Relaxed structures: amorphous Ge23As22Ga16Se39

A learned potential made each cell by melting and quenching, and DFT then relaxed it at 0 K.

A cell of the glass, with its volume free (22 As, 16 Ga, 23 Ge and 39 Se atoms), relaxed in r2SCAN+rVV10:
100
Lattice="13.7196 0 0 0 13.7196 0 0 0 13.7196" pbc="T T T"
As 13.105 3.855 0.048
As 2.868 1.842 0.17
Se 6.485 2.37 0.18
Ga 8.881 7.555 0.219
As 0.377 1.566 0.262
Ge 10.998 9.697 0.607
Se 4.989 12.697 0.845
Ga 7.25 4.584 0.87
As 3.037 4.117 1.043
Ga 0.673 8.811 1.017
Se 9.581 4.13 1.34
Se 1.657 10.986 1.68
Se 2.556 7.354 1.844
Ge 0.778 4.224 2.049
Ge 3.324 0.334 2.211
As 12.512 7.822 2.313
Ge 7.567 1.772 2.573
Se 6.002 5.562 2.721
Se 8.792 7.531 2.652
As 0.479 1.85 2.754
Se 7.865 12.902 2.769
As 11.769 1.322 3.009
Ge 4.369 3.894 3.048
Ga 3.002 9.44 3.006
Ga 5.706 11.858 3.031
Ge 0.698 6.48 3.249
Se 5.426 9.426 3.29
Ge 9.458 5.313 3.359
Se 5.174 1.646 3.47
As 10.893 11.165 3.505
As 12.384 9.345 4.333
As 11.709 5.19 4.356
As 8.519 11.069 4.442
As 0.859 12.711 4.637
Ge 12.185 13.065 4.564
Ge 11.49 2.821 4.904
As 7.94 4.185 4.987
Se 4.461 12.41 5.047
Se 3.137 3.89 5.104
As 2.354 9.388 5.366
As 9.249 2.164 5.625
As 1.138 7.276 5.616
Se 8.327 8.599 5.688
Ge 1.434 1.123 5.878
Ge 10.766 8.283 5.922
Ge 4.953 9.759 5.869
Ge 3.119 5.985 6.207
As 0.672 10.924 6.279
Se 5.246 7.01 6.437
As 11.197 5.963 6.623
As 8.481 12.334 6.591
Ga 6.14 13.213 6.684
As 12.947 2.089 6.758
Se 11.535 0.095 6.954
As 8.752 5.453 6.984
As 5.475 1.802 7.341
Ge 8.519 10.107 7.601
Ge 9.503 3.246 7.842
Se 10.875 9.756 7.814
Se 1.618 0.237 8.26
Ge 1.084 3.644 8.528
Se 2.712 5.663 8.53
Ge 1.989 11.43 8.454
Se 4.894 12.269 8.641
Ge 7.338 2.513 8.74
Ga 13.064 13.352 8.893
Ge 4.962 6.861 9.039
Se 7.279 9.196 9.456
Se 13.301 11.037 9.528
Ge 4.861 0.826 9.615
Se 9.611 6.541 9.592
Se 3.578 9.068 9.635
Ga 11.128 3.127 9.748
Se 12.93 4.865 9.779
Se 6.276 4.334 9.881
Se 9.596 11.941 10.153
Se 7.36 0.69 10.348
Ge 5.38 10.644 10.567
Se 12.177 1.024 10.661
Se 1.637 2.517 10.738
Ge 11.205 8.094 10.682
Ga 8.224 5.265 10.979
Ga 9.365 9.732 11.07
Ge 3.989 2.597 11.528
Se 9.768 3.575 11.788
Ga 0.722 4.571 11.798
Se 2.861 5.757 11.807
Ga 2.952 8.137 11.829
Ga 0.405 11.091 11.786
Se 2.432 12.326 11.835
Ga 10.778 13.037 11.852
Se 0.608 8.697 12.293
Ga 8.293 1.715 12.375
Se 7.067 6.326 12.867
Se 11.125 7.298 13.077
Se 4.562 9.066 13.345
Se 12.338 11.753 13.281
Se 8.592 9.975 13.499
Se 9.608 0.266 13.649
Ga 3.392 11.114 13.637

A cell of the glass, with its volume free (22 As, 16 Ga, 23 Ge and 39 Se atoms), relaxed in r2SCAN+rVV10:
100
Lattice="13.8341 0 0 0 13.8341 0 0 0 13.8341" pbc="T T T"
Se 8.825 1.46 0.032
Se 11.155 12.302 0.165
Ga 12.535 10.216 0.402
Se 3.11 12.246 0.36
Se 3.739 8.358 0.473
Se 11.053 8.41 0.837
Se 7.64 8.132 1.482
As 9.881 4.917 1.589
Ge 6.032 3.273 1.713
Se 2.721 4.979 1.655
Ge 8.345 10.402 1.766
Ge 8.452 2.893 1.934
Se 0.137 11.359 1.901
As 11.621 1.521 2.057
Ga 5.355 7.676 2.176
Se 6.372 11.754 2.187
As 12.085 3.942 2.399
Ge 4.945 5.287 2.481
Se 4.83 1.444 2.672
Se 13.603 7.761 3.069
As 9.516 1.129 3.293
Ge 10.295 10.306 3.535
Ge 12.364 11.86 3.566
Se 2.984 10.644 3.667
Ge 10.03 5.882 3.847
Ge 11.405 7.99 3.915
As 12.525 0.467 4.107
As 1.474 3.162 4.094
Ge 4.345 8.762 4.156
Ga 1.127 9.265 4.364
Ge 3.853 2.69 4.481
As 1.016 0.82 4.831
As 11.64 4.314 4.831
Se 4.943 4.774 4.821
Ge 10.075 2.448 5.288
Se 8.26 6.596 5.256
Se 2.614 7.453 5.291
Se 6.225 9.656 5.422
Se 7.226 13.201 5.404
Se 13.572 11.036 5.565
Se 9.484 10.52 5.84
As 4.211 1.031 6.264
As 1.03 4.362 6.278
Ge 4.861 11.702 6.271
As 8 3.261 6.379
Se 11.914 7.647 6.42
Ge 9.45 13.018 6.451
As 11.593 0.972 6.631
Ge 6.606 1.246 6.711
Ge 0.048 2.141 6.789
Ga 11.695 10.026 6.758
Ga 9.676 6.888 7.135
Ge 3.239 4.268 7.535
Se 2.665 10.485 7.487
Ga 2.944 8.089 7.675
Ga 6.31 9.053 7.786
As 1.291 0.73 8.323
As 3.442 1.932 8.397
Se 5.046 7.225 8.419
Ge 8.946 3.008 8.632
Se 10.475 4.961 8.55
Se 8.51 8.277 8.714
Se 6.075 11.301 8.679
Se 11.76 11.036 8.876
As 10.675 1.316 9.015
Se 1.084 7.365 8.96
As 9.021 13.28 9.027
As 6.745 0.547 9.054
Ga 3.835 10.944 9.501
Ge 2.194 5.335 9.558
Ga 10.331 9.446 9.842
As 6.926 2.789 10.006
Se 0.112 4.063 10.118
Ge 0.988 1.813 10.474
Se 2.446 12.66 10.511
Ga 10.236 5.68 10.88
Se 11.62 7.708 10.959
Se 3.497 9.284 11.219
Se 3.75 5.584 11.373
Ge 10.771 1.601 11.69
Se 8.755 10.093 11.731
Ge 12.193 12.439 11.657
As 13.242 0.892 12.099
Se 8.305 6.263 12.118
Se 13.688 10.352 12.096
As 2.686 2.329 12.225
Se 5.943 13.37 12.165
Ga 3.58 0.064 12.342
Ga 7.062 1.921 12.339
Ga 2.183 11.017 12.298
Se 11.208 3.998 12.431
Ga 13.671 4.316 12.589
Ga 9.773 8.038 12.677
Ge 5.542 8.991 12.691
Se 0.303 6.54 13.191
Se 5.604 3.521 13.262
Ga 2.655 6.203 13.414
As 8.861 11.777 13.478
As 0.714 2.256 13.75
Ge 5.448 11.465 13.787

A cell of the glass, with its volume free (22 As, 16 Ga, 23 Ge and 39 Se atoms), relaxed in r2SCAN+rVV10:
100
Lattice="13.7475 0 0 0 13.7475 0 0 0 13.7475" pbc="T T T"
Ge 5.064 12.248 0.026
Ge 1.338 3.246 0.294
As 3.759 3.771 0.261
Se 8.067 5.795 0.411
Ge 9.644 2.54 0.508
Se 0.995 11.333 0.573
Se 11.398 7.698 1.145
Ge 1.956 7.254 1.24
As 4.12 5.962 1.349
Ge 2.618 9.652 1.307
Ga 9.432 12.56 1.272
Se 3.957 13.625 1.643
Ga 11.299 9.985 1.758
Se 6.273 8.435 2.05
Se 10.373 0.805 2.206
Se 10.828 4.378 2.345
As 0.706 2.68 2.599
Se 9.064 10.517 2.571
Ga 7.472 6.471 2.676
Ge 0.615 6.602 3.327
Se 13.1 10.464 3.303
Se 6.847 4.273 3.41
Ge 12.98 4.506 3.362
Se 2.819 10.055 3.639
Ge 0.783 13.544 3.633
Ga 5.123 9.562 3.809
As 2.691 3.341 3.872
Se 6.204 11.781 3.908
Ge 8.429 1.088 4.111
Ga 9.129 4.462 4.167
Se 9.256 6.939 4.293
As 2.621 5.735 4.416
Se 12.695 0.703 4.858
Ga 8.389 11.077 4.872
Se 5.595 1.355 5.28
As 12.167 9.43 5.286
As 0.375 7.906 5.524
Se 9.569 13.049 5.51
As 12.899 3.901 5.707
Ge 4.864 12.822 5.719
Ge 2.415 13.053 5.661
Se 9.546 2.705 5.768
Se 5.435 8.217 5.753
As 1.621 4.057 5.979
Ga 7.802 7.684 6.118
Ge 5.318 4.943 6.155
Ge 12.875 6.106 6.769
Se 8.719 9.755 6.773
As 13.018 11.168 7.008
As 2.531 1.395 7.052
Ga 12.746 13.696 7.111
As 5.786 2.622 7.329
Ge 1.697 11.44 7.391
Se 7.387 5.71 7.529
Se 10.687 6.674 7.514
Ga 8.091 1.752 7.728
Se 2.654 9.337 7.763
Ga 5.037 9.7 7.779
Se 5.668 12.053 7.79
Se 3.791 6.152 7.933
Ge 8.721 13.072 7.895
As 0.643 1.043 8.554
Se 11.019 0.074 8.839
As 4.259 1.368 8.873
Se 13.556 5.079 8.874
Ga 2.144 4.882 9.123
Ga 5.792 6.555 9.263
Ge 12.681 10.429 9.321
As 1.667 12.797 9.48
As 13.639 8.21 9.647
Ga 11.264 7.578 9.673
Se 6.219 8.836 9.656
Se 10.321 9.988 9.708
Se 8.727 2.883 9.87
Ge 11.264 2.412 9.981
As 2.732 2.809 10.243
As 13.481 12.154 10.854
Se 6.115 5.132 11.222
Se 2.682 6.531 11.23
Se 8.011 12.502 11.291
Se 10.356 6.163 11.399
As 3.42 10.403 11.376
Ga 8.706 1.123 11.522
Ge 3.892 4.419 11.677
As 3.858 12.836 11.715
Ga 9.759 10.795 11.915
As 13.214 8.541 12.047
Ge 1.041 10.429 12.062
Se 10.966 1.273 12.316
Se 8.234 9.24 12.84
Ge 0.876 6.692 12.862
Se 0.673 1.222 12.982
Se 13.426 4.647 12.964
Ge 9.644 7.408 13.288
Se 7.185 1.592 13.39
Ge 5.716 7.165 13.354
As 4.529 9.807 13.532
Se 11.279 11.664 13.623
Ga 2.357 13.418 13.6
Ge 7.413 12.946 13.668

A cell of the glass, with its volume free (22 As, 16 Ga, 23 Ge and 39 Se atoms), relaxed in r2SCAN+rVV10:
100
Lattice="13.695 0 0 0 13.695 0 0 0 13.695" pbc="T T T"
Ge 10.713 11.459 0.122
Ge 6.927 1.734 0.188
Se 3.91 7.107 0.226
Ga 11.296 9.01 0.315
As 7.85 8.017 0.412
Se 13.658 8.263 0.389
Ge 0.803 12.604 0.418
Se 9.251 1.632 0.758
Se 11.12 5.378 1.004
Ge 6.444 4.116 1.192
Ge 2.776 5.314 1.229
Se 2.388 11.062 1.22
Se 8.565 11.929 1.194
Ga 6.037 6.67 1.357
As 5.696 13.638 1.439
As 12.266 12.919 1.457
Ge 9.888 7.346 1.583
Ge 3.584 1.166 1.757
Ga 13.028 6.506 1.998
Se 13.252 2.648 2.134
Ge 7.747 9.855 2.061
As 4.278 3.592 2.338
Ga 0.665 9.785 2.261
As 5.364 10.02 2.727
As 12.24 10.852 2.776
Se 1.342 5.741 3.043
Ge 10.975 3.107 3.082
Se 7.995 3.94 3.147
As 5.095 7.633 3.451
Se 2.387 0.039 3.587
Ge 7.073 1.413 3.664
As 10.556 0.54 3.844
Ga 0.363 1.464 3.939
Se 12.186 7.788 3.906
Ge 9.375 7.351 4.095
Se 9.201 9.845 4.139
Se 1.902 9.059 4.381
As 4.344 4.231 4.788
Se 5.534 11.156 4.822
Ge 6.689 4.981 4.903
As 6.987 7.425 4.93
Ge 12.885 11.73 4.937
Se 11.897 4.357 5.153
As 12.438 0.363 5.344
As 8.633 0.347 5.351
As 5.153 1.923 5.377
Se 1.637 2.873 5.593
Ga 0.151 7.692 5.574
Ga 7.365 10.007 5.813
As 1.434 10.983 5.834
Ga 10.22 5.804 5.95
Ge 2.951 0.734 5.978
Se 11.383 10.687 6.569
As 8.222 4.402 6.708
Ge 13.442 9.578 7.041
Ge 8.085 1.912 7.196
Se 1.063 6.087 7.27
Ga 0.579 3.693 7.571
Se 4.418 8.903 7.591
Ge 11.154 0.932 7.698
Se 5.748 1.81 7.7
Se 4.505 5.211 7.913
Ge 6.818 5.676 8.234
As 8 10.336 8.228
Se 12.019 3.313 8.291
Se 10.2 7.123 8.296
Ge 6.737 8.229 8.412
Se 2.452 12.321 8.588
Se 12.918 13.363 8.808
Ga 4.362 10.893 9.083
As 6.466 12.152 9.055
Se 9.218 1.685 9.245
Ga 4.036 7.172 9.229
Ga 0.268 6.861 9.428
Se 13.508 9.241 9.432
Ge 10.833 9.503 9.372
Se 1.74 3.03 9.705
Ga 13.086 3.194 10.463
Ga 10.402 6.279 10.608
Ge 6.794 5.431 10.679
Se 2.294 6.996 10.815
Se 5.998 7.788 10.787
Ge 2.373 12.172 10.929
Se 12.702 5.608 11.105
Ga 12.396 13.474 11.067
Ga 2.815 4.665 11.267
Se 3.596 10.169 11.268
As 7.002 1.166 11.445
Se 5.121 4.01 11.586
Se 10.258 8.474 11.622
As 6.933 12.391 11.612
Se 10.251 12.446 11.613
Se 8.803 4.851 11.769
Se 0.212 11.677 11.929
As 3.553 0.355 12.005
Ge 9.512 1.362 12
Se 12.616 1.806 12.308
As 4.893 12.301 13.146
Se 1.514 4.267 13.255
As 1.86 1.102 13.629

A cell of the glass, with its volume free (22 As, 16 Ga, 23 Ge and 39 Se atoms), relaxed in r2SCAN+rVV10:
100
Lattice="13.7963 0 0 0 13.7963 0 0 0 13.7963" pbc="T T T"
As 7.963 2.286 0.029
Se 9.405 10.715 0.211
Ga 10.979 13.654 0.28
Ga 8.184 6.611 0.373
Se 12.407 1.766 0.507
Ga 5.09 6.974 0.632
As 5.781 1.181 0.655
As 12.554 11.825 1.014
Ga 7.458 9.79 1.229
Se 6.546 5.239 1.426
Se 1.706 4.336 1.595
Ge 13.621 0.133 1.714
Ge 7.097 13.221 1.652
As 2.239 0.063 1.993
Se 12.359 7.592 2.156
Ge 1.937 8.161 2.25
Se 4.394 8.517 2.425
Se 8.612 7.996 2.519
Se 6.07 11.267 2.519
Ge 2.713 2.417 2.599
As 5.232 2.526 2.714
As 9.308 13.582 2.701
Se 11.995 3.893 2.89
Ge 1.982 5.905 3.383
As 1.026 10.043 3.491
Ga 10.767 8.675 3.551
Se 9.088 1.849 3.839
Ge 12.269 5.955 3.905
Se 12.814 0.21 4.025
Se 5.173 0.617 4.138
Ge 8.064 6.067 4.227
As 8.774 11.667 4.274
Se 4.026 5.266 4.44
Se 11.211 10.893 4.416
Ga 1.507 13.792 4.401
Ga 13.156 2.572 4.524
Ge 3.221 10.879 4.603
Ga 4.611 7.524 4.685
Se 1.836 2.47 4.908
Ga 7.16 1.433 5.223
Se 10.456 6.924 5.238
As 0.442 6.112 5.317
Ga 0.95 8.558 5.405
Se 6.813 7.749 5.679
Se 1.958 12.34 6.166
As 7.995 13.064 6.202
Se 3.292 8.798 6.275
As 6.757 3.591 6.389
Se 12.184 2.727 6.688
As 6.207 11.443 6.713
Ga 11.392 10.577 6.965
As 9.42 9.116 7.12
As 9.005 4.02 7.319
Ge 2.064 5.118 7.323
Se 4.217 0.924 7.385
Se 13.699 9.674 7.377
Se 11.844 12.808 7.575
As 11.813 6.141 7.913
Ge 5.936 6.848 8.021
Ga 9.667 13.516 8.046
Ge 0.139 3.526 8.069
Ge 5.608 2.587 8.308
Ge 7.678 10.316 8.315
Ge 5.019 12.778 8.462
Ge 9.372 2.078 8.835
Se 1.041 1.489 8.883
Ge 9.921 7.424 8.853
Ge 13.261 7.859 8.904
As 8.198 5.669 9.017
Se 3.996 4.259 9.179
Se 1.632 6.811 9.303
Se 3.187 11.653 9.431
Se 6.297 8.787 9.485
As 12.415 4.612 9.752
Se 8.63 12.037 9.812
Ge 7.233 1.883 10.062
Ge 2.571 2.638 10.28
Ge 6.519 13.32 10.31
As 10.801 2.953 10.667
Se 10.013 8.487 10.935
Se 12.615 11.083 10.945
Ga 12.391 8.736 11.028
Ga 0.486 5.582 11.122
Ge 9.003 4.554 11.276
Se 4.179 1.358 11.412
Ga 3.014 13.051 11.418
As 6.911 3.462 11.914
As 6.021 11.441 11.866
Se 1.421 3.648 12.075
Se 0.879 0.047 12.162
As 9.158 0.457 12.517
Se 2.172 10.268 12.515
Se 3.542 6.62 12.706
Se 13.487 7.235 12.715
Ge 0.114 11.743 12.763
Se 10.055 5.628 13.124
Se 6.751 8.348 13.196
As 3.991 11.829 13.349
Ge 7.82 12.378 13.306
Ga 1.882 8.025 13.602

A cell of the glass, with its volume free (22 As, 16 Ga, 23 Ge and 39 Se atoms), relaxed in r2SCAN+rVV10:
100
Lattice="13.7812 0 0 0 13.7812 0 0 0 13.7812" pbc="T T T"
Se 10.077 12.181 0.064
As 13.63 13.008 0.135
Se 6.517 0.315 0.47
Se 10.426 4.644 0.495
Ge 3.555 3.39 0.572
As 3.489 12.172 0.615
Ge 8.085 2.124 0.669
Ge 10.58 2.265 0.712
Se 3.576 5.735 0.74
As 1.397 2.223 0.914
Se 5.404 8.736 1.27
As 1.035 8.792 1.286
Ge 8.869 8.297 1.423
Ge 12.468 9.465 1.533
As 11.181 7.441 1.607
Ge 2.488 0.24 1.907
Ge 6.871 6.793 1.958
Ge 6.296 11.05 2.012
As 2.002 10.878 2.147
Ga 10.064 11.822 2.442
As 0.416 12.761 2.544
As 11.655 1.021 2.574
Ge 4.93 2.752 2.597
Se 7.263 3.277 2.628
Se 8.421 10.145 3.05
Se 0.696 5.064 3.196
Ga 0.81 7.517 3.384
Se 9.605 0.148 3.477
Se 4.246 0.651 3.488
Se 12.029 10.806 3.454
As 10.816 7.638 4.048
As 10.074 5.21 4.101
Ga 3.124 10.397 4.264
Se 5.385 11.122 4.433
Se 4.492 4.333 4.509
Se 6.609 7.15 4.503
Se 3.009 7.981 4.53
Ga 12.139 2.113 4.735
Se 1.114 1.825 5.183
As 12.967 7.883 5.212
Ge 13.488 5.538 5.299
Se 1.39 11.722 5.453
Ga 8.507 6.197 5.705
Se 6.716 0.994 5.834
As 11.458 4.204 5.839
Ge 5.722 9.05 5.931
Ga 2.689 3.471 5.956
Ga 5.919 3.182 6.233
Se 12.081 0.207 6.27
Ge 2.295 0.018 6.438
Se 8.624 11.795 6.514
Ga 2.717 7.459 6.893
Ge 7.988 9.538 6.92
Se 1.424 5.296 7.037
Ga 4.793 0.374 7.084
Se 9.624 7.813 7.135
Ge 9.487 2.927 7.286
Se 7.557 4.567 7.392
Se 12.167 10.319 7.459
Ga 10.71 12.284 7.494
Ga 0.66 11.085 7.683
Se 4.073 2.683 7.83
Se 4.75 6.679 7.919
Se 4.773 11.999 8.13
Se 1.61 8.989 8.415
Ga 12.712 0.797 8.577
Se 1.168 13.327 8.669
As 13.016 3.182 9.292
Se 7.371 9.424 9.344
As 9.118 0.748 9.36
As 10.667 3.871 9.399
Se 12.516 7.218 9.499
Ge 5.089 8.378 9.578
Ge 11.141 9.464 9.662
As 11.098 13.12 9.729
Ga 6.44 11.66 9.825
Ge 3.324 10.159 10.281
As 10.594 6.116 10.537
Se 2.914 4.561 10.667
Se 4.638 0.96 10.768
As 8.106 12.988 10.954
Ge 9.706 2.364 11.129
Se 12.935 10.339 11.315
Se 5.829 6.966 11.457
Ga 0.055 8.007 11.495
Ge 13.193 2.977 11.784
Ge 6.672 0.903 11.931
Se 2.421 8.427 11.928
Se 5.321 10.95 11.946
Ge 3.432 2.653 11.96
As 7.631 3.149 12.196
Ga 3.563 6.268 12.187
As 1.4 1.314 12.383
As 11.459 1.28 12.433
Ge 11.893 5.01 12.392
As 1.908 12.513 12.598
Ga 6.4 8.963 12.814
Se 8.774 8.886 12.898
Se 13.586 6.466 13.236
Ge 12.154 11.101 13.561
